Relaxed structures: Pnma TcP3(100) on P3221 SiO2(10-10)

3 cells of TcP3(100) on 2 of SiO2(10-10), with [001] along [0001]; the film is strained by +4.9% and +4.6% in the plane and −1.7% along its normal. The learned potential PET-MAD placed the film on the substrate, for up to three pairs of terminations. DFT then relaxed up to 6 Å on each side of the interface, with the rest of the substrate held and the rest of the film rigid, and the same atoms of each slab alone.

The interface (60 O, 54 P, 30 Si and 18 Tc atoms), relaxed in r2SCAN+rVV10:
162
Lattice="0 5.3827 0 -9.748 0 0 0 0 57.6" pbc="T T F"
O -5.275 4.505 7.152
O -0.401 4.505 7.152
Si -4.905 3.753 8.403
Si -0.031 3.753 8.403
O -5.613 2.419 8.945
O -0.739 2.419 8.945
O -8.673 4.196 9.499
O -3.799 4.196 9.499
O -7.62 1.178 10.089
O -2.746 1.178 10.089
Si -6.153 1.794 10.335
Si -1.279 1.794 10.335
Si -8.588 5.38 10.611
Si -3.714 5.38 10.611
O -5.193 0.599 10.841
O -0.319 0.599 10.841
O -6.186 2.972 11.437
O -1.312 2.972 11.437
O -8.052 4.76 11.994
O -3.178 4.76 11.994
Si -7.129 3.579 12.598
Si -2.255 3.579 12.598
O -8.072 2.396 13.162
O -3.198 2.396 13.162
O -6.204 4.193 13.762
O -1.33 4.193 13.762
O -5.219 1.19 14.331
O -0.345 1.19 14.331
Si -8.616 1.794 14.557
Si -3.742 1.794 14.557
Si -6.179 0 14.857
Si -1.305 0 14.857
O -7.656 0.604 15.083
O -2.782 0.604 15.083
O -8.641 2.984 15.651
O -3.767 2.984 15.651
O -5.636 4.779 16.249
O -0.762 4.779 16.249
Si -9.575 3.588 16.817
Si -4.701 3.588 16.817
O -5.636 2.398 17.386
O -0.762 2.398 17.386
O -8.641 4.193 17.983
O -3.767 4.193 17.983
O -7.656 1.19 18.552
O -2.782 1.19 18.552
Si -6.179 1.794 18.778
Si -1.305 1.794 18.778
Si -8.616 0 19.078
Si -3.742 0 19.078
O -5.219 0.604 19.304
O -0.345 0.604 19.304
O -6.204 2.984 19.872
O -1.33 2.984 19.872
O -8.073 4.779 20.47
O -3.199 4.779 20.47
Si -7.138 3.588 21.038
Si -2.264 3.588 21.038
O -8.073 2.398 21.607
O -3.199 2.398 21.607
O -6.204 4.193 22.204
O -1.33 4.193 22.204
O -5.219 1.19 22.773
O -0.345 1.19 22.773
Si -8.616 1.794 22.999
Si -3.742 1.794 22.999
Si -6.189 0.001 23.29
Si -1.295 5.382 23.305
O -7.661 0.599 23.511
O -2.778 0.607 23.536
O -8.643 2.959 24.124
O -3.766 3.002 24.074
O -5.691 4.754 24.688
O -0.708 4.805 24.69
Si -4.716 3.587 25.23
Si -9.587 3.574 25.288
O -0.923 2.424 25.72
O -5.593 2.335 25.786
O -3.787 4.283 26.352
O -8.667 4.038 26.535
O -7.713 1.033 26.819
Si -6.287 1.702 27.09
Si -1.31 1.738 27.12
O -2.861 1.264 27.208
O -0.477 0.424 27.462
Si -8.656 5.301 27.625
Si -3.787 5.343 27.575
O -5.303 0.597 27.803
O -6.448 2.97 28.101
O -0.903 2.889 28.215
P -3.478 4.167 29.449
P -0.339 3.425 29.609
P -6.789 3.455 29.58
Tc -8.412 5.034 30.106
Tc -5.461 5.212 30.315
Tc -1.554 5.201 30.407
P -6.921 1.548 30.723
P -3.504 1.15 30.772
P -0.099 1.556 30.762
P -8.401 4.097 32.325
P -5.197 4.074 32.26
P -1.866 4.054 32.299
P -3.534 2.515 32.576
P -6.82 2.553 32.703
P -0.221 2.552 32.726
P -5.147 5.048 34.277
P -1.906 5.049 34.295
P -8.396 5.055 34.3
Tc -6.774 1.388 34.757
Tc -3.525 1.388 34.757
Tc -0.276 1.388 34.757
P -8.399 3.155 35.59
P -5.15 3.155 35.59
P -1.9 3.155 35.59
P -6.775 0.467 36.946
P -3.526 0.467 36.946
P -0.277 0.467 36.946
Tc -8.4 4.081 37.781
Tc -5.151 4.081 37.781
Tc -1.901 4.081 37.781
P -6.776 2.36 38.239
P -3.527 2.36 38.239
P -0.277 2.36 38.239
P -8.401 5.257 39.85
P -5.152 5.257 39.85
P -1.902 5.257 39.85
P -6.777 1.399 40.224
P -3.527 1.399 40.224
P -0.278 1.399 40.224
P -8.402 4.294 41.832
P -5.152 4.294 41.832
P -1.903 4.294 41.832
Tc -6.778 2.57 42.295
Tc -3.528 2.57 42.295
Tc -0.279 2.57 42.295
P -8.4 0.803 43.129
P -5.151 0.803 43.129
P -1.902 0.803 43.129
P -6.777 3.493 44.487
P -3.528 3.493 44.487
P -0.279 3.493 44.487
Tc -8.403 5.259 45.321
Tc -5.154 5.259 45.321
Tc -1.904 5.259 45.321
P -6.779 1.599 45.782
P -3.529 1.599 45.782
P -0.28 1.599 45.782
P -8.406 4.141 47.399
P -5.156 4.141 47.399
P -1.907 4.141 47.399
P -6.78 2.602 47.742
P -3.531 2.602 47.742
P -0.281 2.602 47.742
P -8.413 5.067 49.43
P -5.163 5.067 49.43
P -1.914 5.067 49.43
Tc -6.785 1.522 49.689
Tc -3.536 1.522 49.689
Tc -0.287 1.522 49.689
P -8.413 3.072 50.462
P -5.164 3.072 50.462
P -1.915 3.072 50.462

The strained slab of Pnma TcP3(100) alone (54 P and 18 Tc atoms), relaxed in r2SCAN+rVV10:
72
Lattice="0 5.3827 0 -9.748 0 0 0 0 34.56" pbc="T T F"
P -6.684 3.485 6.721
P -3.6 3.486 6.722
P -0.267 3.898 7.08
Tc -8.056 5.131 7.587
Tc -5.144 5.133 7.641
Tc -2.226 5.131 7.585
P -0.267 1.542 7.796
P -6.656 1.588 7.984
P -3.629 1.588 7.984
P -8.359 4.05 9.537
P -1.927 4.053 9.537
P -5.141 4.079 9.61
P -0.27 2.494 9.849
P -6.745 2.52 9.969
P -3.537 2.519 9.97
P -8.393 5.042 11.535
P -1.893 5.042 11.535
P -5.143 5.051 11.57
Tc -6.768 1.377 12.005
Tc -3.518 1.377 12.005
Tc -0.269 1.377 12.005
P -8.392 3.145 12.838
P -5.143 3.145 12.838
P -1.894 3.145 12.838
P -6.769 0.456 14.194
P -3.519 0.456 14.194
P -0.27 0.456 14.194
Tc -8.393 4.071 15.029
Tc -5.144 4.071 15.029
Tc -1.895 4.071 15.029
P -6.769 2.349 15.487
P -3.52 2.349 15.487
P -0.271 2.349 15.487
P -8.394 5.246 17.098
P -5.145 5.246 17.098
P -1.896 5.246 17.098
P -6.77 1.389 17.473
P -3.52 1.389 17.473
P -0.271 1.389 17.473
P -8.395 4.284 19.08
P -5.145 4.284 19.08
P -1.896 4.284 19.08
Tc -6.771 2.559 19.543
Tc -3.521 2.559 19.543
Tc -0.272 2.559 19.543
P -8.394 0.792 20.377
P -5.144 0.792 20.377
P -1.895 0.792 20.377
P -6.771 3.482 21.735
P -3.521 3.482 21.735
P -0.272 3.482 21.735
Tc -8.396 5.249 22.569
Tc -5.147 5.249 22.569
Tc -1.897 5.249 22.569
P -6.772 1.588 23.03
P -3.522 1.588 23.03
P -0.273 1.588 23.03
P -8.399 4.13 24.648
P -5.149 4.13 24.648
P -1.9 4.13 24.648
P -6.773 2.592 24.991
P -3.524 2.592 24.991
P -0.275 2.592 24.991
P -8.406 5.057 26.678
P -5.157 5.057 26.678
P -1.907 5.057 26.678
Tc -6.779 1.511 26.938
Tc -3.529 1.511 26.938
Tc -0.28 1.511 26.938
P -8.406 3.061 27.71
P -5.157 3.061 27.71
P -1.908 3.061 27.71

The interface (60 O, 54 P, 30 Si and 18 Tc atoms), relaxed in r2SCAN+rVV10:
162
Lattice="0 5.3827 0 -9.748 0 0 0 0 56" pbc="T T F"
O -8.764 3.945 6.735
O -3.89 3.945 6.735
O -6.995 0.761 6.974
O -2.122 0.761 6.974
Si -8.28 5.165 7.524
Si -3.406 5.165 7.524
Si -5.91 1.584 7.742
Si -1.036 1.584 7.742
O -9.342 1.032 7.831
O -4.468 1.032 7.831
O -6.19 2.802 8.687
O -1.316 2.802 8.687
O -7.778 4.863 9.089
O -2.904 4.863 9.089
Si -7.112 3.586 9.784
Si -2.238 3.586 9.784
O -8.122 2.469 10.359
O -3.248 2.469 10.359
O -6.176 4.16 10.97
O -1.302 4.16 10.97
O -5.216 1.18 11.493
O -0.342 1.18 11.493
Si -8.619 1.802 11.738
Si -3.745 1.802 11.738
Si -6.179 0 12.039
Si -1.305 0 12.039
O -7.656 0.604 12.265
O -2.782 0.604 12.265
O -8.641 2.984 12.834
O -3.767 2.984 12.834
O -5.636 4.779 13.431
O -0.762 4.779 13.431
Si -9.575 3.588 14
Si -4.701 3.588 14
O -5.636 2.398 14.568
O -0.762 2.398 14.568
O -8.641 4.193 15.166
O -3.767 4.193 15.166
O -7.656 1.19 15.734
O -2.782 1.19 15.734
Si -6.179 1.794 15.96
Si -1.305 1.794 15.96
Si -8.616 0 16.26
Si -3.742 0 16.26
O -5.219 0.604 16.486
O -0.345 0.604 16.486
O -6.204 2.984 17.054
O -1.33 2.984 17.054
O -8.073 4.779 17.652
O -3.199 4.779 17.652
Si -7.138 3.588 18.221
Si -2.264 3.588 18.221
O -8.073 2.398 18.789
O -3.199 2.398 18.789
O -6.204 4.193 19.387
O -1.33 4.193 19.387
O -5.219 1.19 19.955
O -0.345 1.19 19.955
Si -8.616 1.794 20.181
Si -3.742 1.794 20.181
Si -6.179 0 20.481
Si -1.305 0 20.481
O -7.656 0.604 20.707
O -2.782 0.604 20.707
O -8.641 2.984 21.276
O -3.767 2.984 21.276
O -5.634 4.775 21.872
O -0.764 4.785 21.874
Si -4.743 3.548 22.429
Si -9.569 3.6 22.442
O -5.687 2.334 22.919
O -0.775 2.424 23.015
O -8.617 4.235 23.575
O -3.889 4.065 23.695
O -2.799 0.99 23.981
O -7.665 1.266 24.192
Si -1.391 1.694 24.308
Si -6.179 1.866 24.387
Si -8.61 0.048 24.67
Si -3.796 5.324 24.701
O -0.364 0.593 24.881
O -5.218 0.675 24.943
O -6.133 3.178 25.349
O -1.691 2.785 25.453
O -8.091 4.838 26.069
O -3.194 4.782 26.127
Si -2.611 3.339 26.641
Si -6.937 3.827 26.634
O -7.862 2.397 27.02
O -3.939 2.367 27.009
P -4.594 2.809 28.454
P -1.471 3.238 28.544
P -7.937 2.696 28.586
Tc -6.301 4.335 29.057
Tc -9.252 4.438 29.234
Tc -3.373 4.515 29.332
P -1.448 0.802 29.487
P -4.841 0.889 29.555
P -7.775 0.786 29.654
P -9.522 3.362 31.178
P -6.293 3.389 31.225
P -3.086 3.355 31.206
P -1.426 1.792 31.482
P -7.885 1.84 31.614
P -4.73 1.834 31.585
P -9.556 4.342 33.179
P -6.306 4.34 33.2
P -3.055 4.339 33.196
Tc -7.93 0.674 33.647
Tc -4.681 0.674 33.647
Tc -1.432 0.674 33.647
P -9.555 2.442 34.48
P -6.306 2.442 34.48
P -3.056 2.442 34.48
P -7.931 5.135 35.836
P -4.682 5.135 35.836
P -1.433 5.135 35.836
Tc -9.556 3.367 36.671
Tc -6.307 3.367 36.671
Tc -3.057 3.367 36.671
P -7.932 1.646 37.129
P -4.683 1.646 37.129
P -1.433 1.646 37.129
P -9.557 4.543 38.74
P -6.308 4.543 38.74
P -3.058 4.543 38.74
P -7.933 0.685 39.115
P -4.683 0.685 39.115
P -1.434 0.685 39.115
P -9.558 3.58 40.722
P -6.308 3.58 40.722
P -3.059 3.58 40.722
Tc -7.934 1.856 41.185
Tc -4.684 1.856 41.185
Tc -1.435 1.856 41.185
P -9.556 0.089 42.019
P -6.307 0.089 42.019
P -3.058 0.089 42.019
P -7.933 2.779 43.377
P -4.684 2.779 43.377
P -1.435 2.779 43.377
Tc -9.559 4.545 44.211
Tc -6.309 4.545 44.211
Tc -3.06 4.545 44.211
P -7.934 0.885 44.672
P -4.685 0.885 44.672
P -1.436 0.885 44.672
P -9.562 3.427 46.29
P -6.312 3.427 46.29
P -3.063 3.427 46.29
P -7.936 1.888 46.633
P -4.687 1.888 46.633
P -1.437 1.888 46.633
P -9.569 4.354 48.32
P -6.319 4.354 48.32
P -3.07 4.354 48.32
Tc -7.941 0.808 48.58
Tc -4.692 0.808 48.58
Tc -1.443 0.808 48.58
P -9.569 2.358 49.352
P -6.32 2.358 49.352
P -3.07 2.358 49.352
